Relaxed structures: Fm-3m TiN(100) on Fdd2 Ba3P4(110)

8 cells of TiN(100) on 1 of Ba3P4(110), with [011] along [001]; the film is strained by +3.3% and −1.9% in the plane and −0.1% along its normal. The learned potential PET-MAD placed the film on the substrate, for up to three pairs of terminations. DFT then relaxed up to 6 Å on each side of the interface, with the rest of the substrate held and the rest of the film rigid, and the same atoms of each slab alone.

The interface (24 Ba, 48 N, 32 P and 48 Ti atoms), relaxed in r2SCAN+rVV10:
152
Lattice="6.1838 0 0 0 11.7431 0 0 0 50.4" pbc="T T F"
P 0.297 8.518 7.606
Ba 1.533 5.775 8.33
Ba 0.134 11.534 8.319
P 6.12 2.965 9.232
P 4.807 4.76 9.288
P 1.632 8.858 9.303
Ba 4.671 8.109 10.131
Ba 3.097 2.466 10.482
P 6.155 1.508 11.028
P 4.7 11.541 10.969
P 1.533 7.465 11.153
Ba 1.596 10.559 12.109
Ba 0.042 4.645 12.202
P 0.13 7.81 12.855
P 3.222 3.838 13.323
Ba 3.145 7.019 13.961
Ba 4.691 1.049 14.082
P 4.6 4.169 15.033
P 1.676 0.127 15.081
P 3.054 10.128 15.104
Ba 1.549 3.485 15.963
Ba 0.003 9.356 15.963
P 1.676 6.842 16.846
P 3.054 8.584 16.822
P 4.6 2.8 16.894
Ba 4.691 5.92 17.845
Ba 3.145 11.694 17.965
P 3.222 3.132 18.604
P 0.13 10.903 19.071
Ba 0.053 2.341 19.71
Ba 1.599 8.114 19.831
P 4.768 7.192 20.83
P 1.508 11.234 20.782
P 6.146 5.45 20.853
Ba 3.095 4.678 21.712
Ba 4.641 10.55 21.712
P 4.768 2.164 22.595
P 6.146 3.906 22.571
P 1.508 9.865 22.642
Ba 1.599 1.242 23.594
Ba 0.053 7.016 23.714
P 0.13 10.197 24.353
P 3.227 6.26 24.78
Ba 3.122 9.408 25.495
Ba 4.693 3.48 25.561
P 4.644 6.6 26.486
P 3.059 0.792 26.578
P 1.627 2.518 26.621
Ba 0.028 11.638 27.274
Ba 1.597 5.934 27.482
P 4.769 5.237 28.334
P 3.099 11.099 28.383
P 1.739 9.352 28.505
Ba 3.163 2.495 29.345
Ba 4.776 8.384 29.264
P 3.347 5.563 30.008
N 2.312 2.632 32.135
N 5.387 8.502 32.126
N 5.389 2.635 32.153
N 2.308 8.5 32.222
N 2.307 11.441 32.215
N 5.391 11.445 32.196
Ti 3.874 4.158 32.301
N 2.244 5.579 32.347
N 5.456 5.572 32.295
Ti 3.822 7.004 32.312
Ti 0.787 9.97 32.321
Ti 3.867 1.142 32.392
Ti 0.741 1.159 32.354
Ti 0.751 4.107 32.366
Ti 0.768 7.037 32.382
Ti 3.826 9.99 32.373
N 0.756 1.181 34.321
N 3.855 1.159 34.343
Ti 2.325 2.638 34.344
N 0.76 4.103 34.336
N 3.853 4.096 34.339
N 0.757 7.038 34.346
N 3.853 7.049 34.344
Ti 5.382 8.499 34.342
N 0.756 9.962 34.314
N 3.852 9.98 34.333
Ti 5.377 2.649 34.361
Ti 2.339 5.569 34.386
Ti 5.371 5.57 34.377
Ti 2.319 8.508 34.371
Ti 2.282 11.443 34.369
Ti 5.419 11.434 34.366
Ti 0.761 1.155 36.42
Ti 3.847 1.178 36.422
Ti 0.76 4.089 36.43
Ti 3.852 4.109 36.433
Ti 3.853 7.033 36.436
Ti 0.758 7.056 36.435
Ti 0.762 9.983 36.419
Ti 3.851 9.969 36.421
N 2.304 2.635 36.464
N 5.399 2.632 36.467
N 2.297 5.572 36.482
N 5.406 5.571 36.476
N 2.305 8.507 36.473
N 5.398 8.511 36.464
N 2.312 11.442 36.47
N 5.391 11.444 36.467
N 0.761 1.167 38.541
N 3.853 1.167 38.541
N 0.761 4.103 38.541
N 3.853 4.103 38.541
N 0.761 7.039 38.541
N 3.853 7.039 38.541
N 0.761 9.975 38.541
N 3.853 9.975 38.541
Ti 2.304 2.636 38.567
Ti 5.396 2.636 38.567
Ti 2.304 5.572 38.567
Ti 5.396 5.572 38.567
Ti 2.304 8.508 38.567
Ti 5.396 8.508 38.567
Ti 2.304 11.444 38.567
Ti 5.396 11.444 38.567
Ti 0.76 1.167 40.644
Ti 3.852 1.167 40.644
Ti 0.76 4.103 40.644
Ti 3.852 4.103 40.644
Ti 0.76 7.038 40.644
Ti 3.852 7.038 40.644
Ti 0.76 9.974 40.644
Ti 3.852 9.974 40.644
N 2.308 2.635 40.663
N 5.4 2.635 40.663
N 2.308 5.571 40.663
N 5.4 5.571 40.663
N 2.308 8.507 40.663
N 5.4 8.507 40.663
N 2.308 11.442 40.663
N 5.4 11.442 40.663
Ti 2.308 2.634 42.637
Ti 5.4 2.634 42.637
Ti 2.308 5.57 42.637
Ti 5.4 5.57 42.637
Ti 2.308 8.506 42.637
Ti 5.4 8.506 42.637
Ti 2.308 11.442 42.637
Ti 5.4 11.442 42.637
N 0.764 1.168 42.809
N 3.856 1.168 42.809
N 0.764 4.104 42.809
N 3.856 4.104 42.809
N 0.764 7.04 42.809
N 3.856 7.04 42.809
N 0.764 9.975 42.809
N 3.856 9.975 42.809

The strained slab of Fm-3m TiN(100) alone (48 N and 48 Ti atoms), relaxed in r2SCAN+rVV10:
96
Lattice="6.1838 0 0 0 11.7431 0 0 0 24" pbc="T T F"
N 2.316 2.637 6.704
N 5.407 2.637 6.704
N 2.316 5.573 6.703
N 5.407 5.573 6.704
N 2.316 8.509 6.703
N 5.407 8.509 6.703
N 2.316 11.444 6.704
N 5.407 11.444 6.704
Ti 0.769 1.169 6.867
Ti 3.861 1.169 6.867
Ti 0.769 4.105 6.867
Ti 3.861 4.105 6.867
Ti 0.769 7.04 6.867
Ti 3.861 7.041 6.867
Ti 0.769 9.976 6.867
Ti 3.861 9.977 6.867
N 0.769 1.169 8.835
N 3.862 1.169 8.835
N 0.77 4.105 8.835
N 3.861 4.105 8.835
N 0.769 7.041 8.835
N 3.862 7.041 8.835
N 0.77 9.977 8.835
N 3.861 9.976 8.835
Ti 2.315 2.637 8.871
Ti 5.407 2.637 8.871
Ti 2.315 5.573 8.871
Ti 5.407 5.573 8.871
Ti 2.315 8.509 8.871
Ti 5.407 8.509 8.871
Ti 2.316 11.444 8.871
Ti 5.407 11.444 8.871
Ti 0.77 1.169 10.924
Ti 3.862 1.169 10.924
Ti 0.77 4.105 10.924
Ti 3.862 4.105 10.924
Ti 0.77 7.04 10.924
Ti 3.862 7.041 10.924
Ti 0.77 9.976 10.924
Ti 3.862 9.977 10.924
N 2.316 2.637 10.974
N 5.408 2.637 10.974
N 2.316 5.573 10.974
N 5.408 5.573 10.974
N 2.316 8.509 10.974
N 5.408 8.509 10.974
N 2.316 11.444 10.974
N 5.408 11.444 10.974
N 0.771 1.169 13.042
N 3.863 1.169 13.042
N 0.771 4.105 13.042
N 3.863 4.105 13.042
N 0.771 7.041 13.042
N 3.863 7.041 13.042
N 0.771 9.976 13.042
N 3.863 9.976 13.042
Ti 2.314 2.638 13.068
Ti 5.406 2.638 13.068
Ti 2.314 5.574 13.068
Ti 5.406 5.574 13.068
Ti 2.314 8.509 13.068
Ti 5.406 8.509 13.068
Ti 2.314 11.445 13.068
Ti 5.406 11.445 13.068
Ti 0.77 1.169 15.145
Ti 3.861 1.169 15.145
Ti 0.77 4.104 15.145
Ti 3.861 4.104 15.145
Ti 0.77 7.04 15.145
Ti 3.861 7.04 15.145
Ti 0.77 9.976 15.145
Ti 3.861 9.976 15.145
N 2.318 2.637 15.164
N 5.41 2.637 15.164
N 2.318 5.572 15.164
N 5.41 5.572 15.164
N 2.318 8.508 15.164
N 5.41 8.508 15.164
N 2.318 11.444 15.164
N 5.41 11.444 15.164
Ti 2.318 2.636 17.138
Ti 5.41 2.636 17.138
Ti 2.318 5.572 17.138
Ti 5.41 5.572 17.138
Ti 2.318 8.508 17.138
Ti 5.41 8.508 17.138
Ti 2.318 11.443 17.138
Ti 5.41 11.443 17.138
N 0.774 1.17 17.31
N 3.865 1.17 17.31
N 0.774 4.106 17.31
N 3.865 4.106 17.31
N 0.774 7.041 17.31
N 3.865 7.041 17.31
N 0.774 9.977 17.31
N 3.865 9.977 17.31
